Orthorhombic Cs6O2ClBr from first principles

Cs6O2ClBr was derived from K6O2ClBr (Cmmm; itself a constructed crystal) by replacing K by Cs.

Structure relaxed by r2SCAN in the program VASP. Relaxed separately: the hybrid HSE06 (VASP) and PBEsol (VASP).

Computing times, on virtual CPUs of a shared Intel Xeon server
Method | k-points | One run
r2SCAN (VASP) | 4×4×5 | not given
r2SCAN (GPAW) | 4×4×5 | 11 min on 8 CPUs
PBEsol (VASP) | 4×4×5 | not given
LAK (VASP) | 4×4×5 | not given
TASK (VASP) | 4×4×5 | not given
HSE06 (VASP) | 3×3×4 | not given
DD-PBE0 (VASP) | 2×2×3 | not given
One run is the wall time to compute the 10-atom cell from scratch, at fixed geometry with those k-points, plus any analysis of its bands, orbitals and charges, which differs between methods. One run of DD-PBE0 (VASP) leaves out the run for its permittivity. Semilocal runs correct the energies, forces and stresses of HSE06 (VASP) for a coarse k-mesh, and a single run's time leaves them out.

A machine-learned potential finds that this structure, once disturbed, distorts and gains at least 6 meV per atom. The formation energy's elemental references include the Br2 molecule. The HSE06 k-mesh is coarse, which can put its gap about 0.05 eV off.

data_Cs6O2ClBr
_symmetry_space_group_name_H-M 'Cmmm'
_symmetry_Int_Tables_number 65
_cell_length_a 11.127
_cell_length_b 11.138
_cell_length_c 6.009
_cell_angle_alpha 90
_cell_angle_beta 90
_cell_angle_gamma 90
loop_
_atom_site_label
_atom_site_fract_x
_atom_site_fract_y
_atom_site_fract_z
O1 0.25 0.25 0.5
Cl1 0 0.5 0
Cs1 0.25 0.25 0
Cs2 0.3216 0 0.5
Cs3 0 0.1832 0.5
Br1 0 0 0

At 0 K, the machine-learned potential MACE-MPA-0 finds it unstable, with imaginary vibration at the zone centre (down to 46i cm⁻¹).

Property | Method and value
Band gap (eV) | r2SCAN gives 1.03, HSE06 gives 1.71, PBEsol gives 0.70
Formation energy (eV/atom) | r2SCAN gives −1.522, HSE06 gives −1.337, PBEsol gives −1.390
Volume per atom (Å³) | r2SCAN gives 37.23, HSE06 gives 37.75, PBEsol gives 35.71
Harmonic-mean electron mass (m_e) | r2SCAN gives 0.381, PBEsol gives 0.349
Harmonic-mean hole mass (m_e) | r2SCAN gives 1.23, PBEsol gives 1.14

In r2SCAN the gap is direct; the valence edge is mainly O p. TASK in the program VASP disagrees on the band gap, giving 3.07 eV. The hybrid DD-PBE0 in the program VASP disagrees on the band gap, giving 2.86 eV.